Relaxed point defects in Ba2ZnP2 (Ibam)

Each is one defect in a periodic cell, named by the atoms that it adds and removes. Nearby atoms may have rearranged, and its site needn't be the most stable one. Unless it was free, the lattice is the bulk crystal's, which may come from another functional.

One P vacancy (Ba20P19Zn10, charge +3), relaxed in r2SCAN+rVV10:
49
Lattice="-6.5704 3.3745 9.5501 6.5704 3.3745 9.5501 -6.5704 10.1235 -3.1834" pbc="T T T"
Zn -6.749 9.979 -1.429
P -5.125 8.899 -0.104
Zn -6.584 10.131 1.554
P -1.302 1.403 3.115
Ba -4.718 8.051 3.138
P -7.937 8.811 3.115
Ba -1.922 11.272 3.103
Ba -1.826 4.679 3.171
P -1.377 8.067 3.182
P -5.195 11.465 3.154
Ba -8.388 12.245 3.187
Ba 1.883 2.138 3.339
Zn -6.581 10.114 4.745
Zn 0.008 6.74 4.778
Ba -4.676 5.503 6.186
Ba -8.412 8.043 6.348
P -5.185 8.791 6.327
P -7.954 11.459 6.335
Ba 1.848 4.681 6.394
P -1.369 5.422 6.397
P 1.387 8.065 6.381
Ba -1.837 8.823 6.361
Ba -11.323 11.28 6.366
Ba -4.724 12.186 6.352
P -1.313 12.246 6.365
Zn -6.59 10.113 7.908
Zn 0.003 6.77 7.963
Ba 4.566 5.437 9.543
Ba -4.718 8.182 9.54
P -7.921 8.745 9.527
P -5.187 11.423 9.536
Ba -8.38 12.186 9.506
Ba -1.725 4.649 9.563
P 1.34 5.393 9.583
P -1.392 8.048 9.581
Ba 1.856 8.825 9.563
Ba -1.924 11.298 9.637
Zn -6.587 10.127 11.149
Zn -0.002 6.761 11.189
P 1.383 8.084 12.745
P -5.176 8.791 12.731
Ba -4.731 12.199 12.741
Ba 1.867 4.652 12.751
P -1.348 5.404 12.784
Ba -1.841 8.841 12.764
P -5.135 15.628 12.821
Zn 0.003 6.736 14.354
P -1.303 8.138 15.975
Zn -0.184 6.587 17.329

One P vacancy (Ba20P19Zn10, charge +1), relaxed in r2SCAN+rVV10:
49
Lattice="-6.5704 3.3745 9.5501 6.5704 3.3745 9.5501 -6.5704 10.1235 -3.1834" pbc="T T T"
Zn -6.519 10.166 -1.761
P -5.156 8.849 -0.102
Zn -6.576 10.12 1.533
P -1.319 1.352 3.088
Ba -4.716 8.057 3.135
P -7.941 8.796 3.132
Ba -1.838 4.656 3.179
P -1.373 8.074 3.19
P -5.187 11.447 3.162
Ba -1.82 11.409 3.233
Ba -8.4 12.202 3.154
Ba 1.864 2.094 3.282
Zn -6.578 10.114 4.75
Zn -0.001 6.729 4.783
Ba -4.714 5.467 6.259
Ba -8.404 8.021 6.348
P -5.207 8.771 6.349
P -7.96 11.465 6.347
Ba 1.85 4.651 6.394
P -1.389 5.39 6.385
P 1.384 8.042 6.381
Ba -1.863 8.815 6.36
Ba -11.309 11.277 6.362
P -1.41 12.115 6.36
Ba -4.727 12.191 6.358
Zn -6.602 10.124 7.928
Zn -0.022 6.742 7.962
Ba 4.587 5.464 9.545
Ba -4.734 8.132 9.546
P -7.95 8.766 9.54
P -5.187 11.429 9.545
Ba -1.828 11.424 9.496
Ba -1.838 4.643 9.556
P 1.313 5.372 9.569
P -1.408 8.059 9.564
Ba 1.822 8.828 9.553
Ba -8.399 12.212 9.552
Zn -0.02 6.743 11.167
Zn -6.592 10.127 11.152
Ba 1.845 4.661 12.745
P 1.375 8.083 12.734
P -5.188 8.775 12.73
Ba -1.836 8.843 12.747
Ba -4.721 12.19 12.731
P -1.37 5.412 12.769
P -5.16 15.592 12.814
Zn -0.003 6.741 14.372
P -1.324 8.093 15.998
Zn 0.047 6.787 17.663

One Ba vacancy (Ba19P20Zn10, charge -2), loosely relaxed in r2SCAN+rVV10:
49
Lattice="-6.5704 3.3745 9.5501 6.5704 3.3745 9.5501 -6.5704 10.1235 -3.1834" pbc="T T T"
Zn -6.603 10.127 -1.567
P -5.197 8.769 -0.007
Zn -6.575 10.147 1.606
Ba -4.621 8.025 3.129
P -1.302 8.172 3.113
P -7.877 8.739 3.142
P -1.421 1.352 3.229
Ba -1.782 4.714 3.158
Ba -1.839 11.443 3.197
P -5.178 11.516 3.16
P -5.05 4.8 3.333
Ba -8.341 12.362 3.362
Zn 0.122 6.842 4.688
Zn -6.512 10.074 4.73
P -1.336 5.47 6.178
P 1.513 8.196 6.231
Ba 1.856 4.796 6.333
Ba -8.382 8.046 6.327
P -5.092 8.773 6.347
P -7.905 11.327 6.329
Ba -4.78 12.206 6.347
Ba -1.701 8.818 6.35
Ba -11.204 11.487 6.394
P -1.413 12.16 6.392
Ba -4.598 5.476 6.525
Zn -6.537 10.074 7.939
Zn -0.559 6.22 8.216
Ba -8.38 12.342 9.328
P 1.246 5.326 9.545
Ba -4.743 7.975 9.544
P -1.487 8.028 9.539
Ba 1.705 8.623 9.534
P -7.966 8.785 9.538
Ba -1.861 11.403 9.541
P -5.187 11.509 9.489
P -5.282 4.724 9.609
Ba 4.688 5.463 9.567
Zn -0.61 6.186 10.843
Zn -6.557 10.199 11.071
Ba 1.82 4.821 12.738
Ba -4.674 5.44 12.683
P -5.107 8.826 12.657
Ba -1.715 8.796 12.739
Ba -4.642 12.314 12.665
P -5.153 15.584 12.793
P -1.39 5.462 12.899
Zn 0.083 6.837 14.404
P -1.374 8.115 15.967
Zn -0.003 6.772 17.557

One Zn vacancy (Ba20P20Zn9, charge -2), loosely relaxed in r2SCAN+rVV10:
49
Lattice="-6.5704 3.3745 9.5501 6.5704 3.3745 9.5501 -6.5704 10.1235 -3.1834" pbc="T T T"
P -5.065 8.719 0.204
Zn -6.6 10.138 1.676
Ba 1.663 1.868 3.024
Ba -1.925 11.37 3.078
Ba -1.829 4.642 3.215
P -1.358 8.067 3.191
P -7.955 8.753 3.231
P -5.25 11.485 3.228
Ba -4.719 8.005 3.256
Ba -8.493 12.252 3.285
P -1.519 1.397 3.389
Zn 0.031 6.746 4.773
Zn -6.617 10.117 4.803
P -1.52 12.095 6.157
Ba 1.87 4.619 6.332
Ba -4.723 5.489 6.289
Ba -1.828 8.855 6.339
P -1.355 5.427 6.359
Ba -8.439 8.018 6.431
P 1.395 8.12 6.354
P -5.198 8.8 6.396
P -8.005 11.435 6.437
Ba -4.749 12.196 6.364
Ba -11.481 11.62 6.529
Zn 0.053 6.773 7.938
Zn -6.562 10.115 7.998
P -5.063 4.776 9.34
Ba -1.686 11.625 9.376
Ba -1.803 4.678 9.511
P 1.438 5.414 9.529
Ba -4.652 8.046 9.536
P -1.326 8.133 9.51
P -7.895 8.732 9.592
Ba 1.915 8.823 9.552
P -5.136 11.455 9.564
Ba -8.378 12.192 9.589
Ba 4.883 5.239 9.715
Zn 0.009 6.748 11.099
Zn -6.518 10.1 11.157
Ba 1.816 4.672 12.734
P -1.435 5.431 12.663
P 1.371 8.067 12.697
P -5.175 8.748 12.736
Ba -1.87 8.847 12.671
P -5.251 15.509 12.687
Ba -4.706 12.25 12.761
Zn -0.048 6.753 14.293
P -1.385 8.115 15.868
Zn -0.029 6.731 17.425

One interstitial Zn atom (Ba20P20Zn11, charge +2), loosely relaxed in r2SCAN+rVV10:
51
Lattice="-6.5704 3.3745 9.5501 6.5704 3.3745 9.5501 -6.5704 10.1235 -3.1834" pbc="T T T"
Zn -6.538 10.214 -1.613
P -5.16 8.841 -0.036
Zn -6.558 10.214 1.544
P -1.256 1.629 3.052
Ba -4.764 8.098 3.128
P -8.001 8.881 3.089
P -1.361 8.047 3.157
P -5.206 11.445 3.224
Ba -1.803 11.415 3.231
Ba -8.4 12.263 3.216
Ba -2.137 4.808 3.339
Zn -0.017 6.685 4.718
Zn -6.629 10.124 4.769
Ba 1.773 4.602 6.331
Ba -8.404 7.985 6.325
P 1.427 7.983 6.274
P -5.205 8.799 6.312
Ba -1.801 8.829 6.31
Ba -4.794 5.513 6.389
P -1.423 5.456 6.389
Ba -11.325 11.346 6.389
Ba -4.769 12.15 6.404
P -1.359 12.195 6.384
P -8.001 11.363 6.454
Zn 0.004 6.741 7.936
Zn -6.557 10.027 7.995
Ba 4.432 5.311 9.386
Ba -4.413 8.182 9.365
P 1.267 5.345 9.541
P -1.25 8.147 9.527
Ba 1.906 8.813 9.543
Ba -1.768 11.432 9.511
Ba -1.892 4.659 9.57
P -5.16 11.403 9.573
Ba -8.344 12.187 9.579
P -5.299 5.029 9.677
P -7.827 8.49 9.67
Zn -6.551 6.747 11.138
Zn 0.009 6.747 11.138
Zn -6.543 10.031 11.149
P -5.299 8.469 12.592
Ba 1.905 4.684 12.731
P -1.25 5.346 12.748
P 1.265 8.153 12.731
Ba -1.894 8.837 12.701
Ba -4.757 12.27 12.702
P -5.144 15.636 12.811
Ba -4.413 5.313 12.912
Zn 0.002 6.756 14.335
P -1.422 8.04 15.886
Zn -0.015 6.808 17.556

P in place of one Zn atom (Ba20P21Zn9, charge +3), loosely relaxed in r2SCAN+rVV10:
50
Lattice="-6.5704 3.3745 9.5501 6.5704 3.3745 9.5501 -6.5704 10.1235 -3.1834" pbc="T T T"
P -6.564 10.124 -1.597
P -5.317 8.952 -0.19
Zn -6.558 10.125 1.633
P -1.236 1.177 2.992
P -7.944 8.817 3.144
Ba -1.829 4.673 3.152
Ba -4.71 8.037 3.211
P -1.402 8.074 3.174
P -5.17 11.445 3.154
Ba -8.388 12.233 3.203
Zn -0.009 6.746 4.772
Zn -6.55 10.122 4.767
Ba -4.717 5.462 6.337
Ba -8.406 8.037 6.329
P -5.179 8.781 6.341
Ba -11.198 11.306 6.266
P -7.911 11.485 6.327
Ba 1.822 4.68 6.367
P -1.401 5.42 6.373
P 1.369 8.079 6.369
Ba -1.833 8.824 6.387
Ba -4.721 12.218 6.374
P -1.237 12.319 6.551
Zn -6.569 10.108 7.927
Zn -0.019 6.748 7.962
Ba 4.636 5.563 9.453
P -7.967 8.802 9.517
Ba 1.812 8.838 9.536
P -5.212 11.447 9.53
Ba -8.405 12.193 9.521
Ba -1.838 4.674 9.571
P 1.356 5.422 9.561
Ba -4.768 8.03 9.553
P -1.398 8.069 9.58
Ba -1.94 11.318 9.636
P -5.318 4.547 9.731
Zn -6.59 10.125 11.131
Zn 0.003 6.761 11.166
Ba 1.849 4.647 12.721
P -5.199 8.792 12.722
Ba -4.755 12.191 12.718
Ba -8.387 14.757 12.705
P -1.34 5.384 12.764
Ba -4.629 5.569 12.825
P 1.39 8.093 12.75
Ba -1.84 8.83 12.773
P -5.168 15.552 12.753
Zn 0.019 6.75 14.324
P -1.373 8.052 15.951
Zn 0.011 6.743 17.46

P in place of one Zn atom (Ba20P21Zn9, charge +1), loosely relaxed in r2SCAN+rVV10:
50
Lattice="-6.5704 3.3745 9.5501 6.5704 3.3745 9.5501 -6.5704 10.1235 -3.1834" pbc="T T T"
P -6.307 9.996 -1.859
P -5.272 8.922 -0.224
Zn -6.707 10.232 1.652
Ba 1.66 2.115 3.19
Ba -1.923 4.69 3.218
Ba -4.761 8.081 3.166
P -1.406 8.092 3.161
P -7.949 8.782 3.211
P -5.189 11.453 3.191
Ba -8.483 12.326 3.32
P -1.62 1.486 3.481
Zn 0 6.736 4.758
Zn -6.595 10.132 4.783
Ba -11.125 11.233 6.152
Ba -4.728 5.467 6.337
Ba 1.853 4.667 6.381
P -1.391 5.473 6.395
Ba -8.377 7.955 6.394
P 1.409 8.044 6.351
P -5.157 8.768 6.352
Ba -1.813 8.814 6.37
P -7.86 11.474 6.408
P -1.122 12.134 6.41
Ba -4.697 12.205 6.384
Zn 0.018 6.767 7.97
Zn -6.556 10.085 7.958
P -5.021 4.422 9.48
P -7.937 8.744 9.542
Ba 1.863 8.83 9.536
P -5.185 11.425 9.543
Ba -8.411 12.208 9.506
Ba -1.756 4.683 9.587
P 1.424 5.454 9.571
Ba -4.684 8.062 9.554
P -1.35 8.151 9.555
Ba -1.881 11.549 9.566
Ba 4.823 5.357 9.756
Zn -6.624 10.094 11.139
Zn -0.004 6.8 11.161
Ba -8.447 14.751 12.639
P -1.46 5.452 12.721
P -5.226 8.778 12.719
Ba -1.891 8.862 12.737
Ba -4.729 12.172 12.683
P -5.241 15.488 12.668
Ba 1.787 4.682 12.751
P 1.327 8.148 12.755
Zn -0.063 6.778 14.302
P -1.394 8.059 15.975
Zn 0.017 6.688 17.372
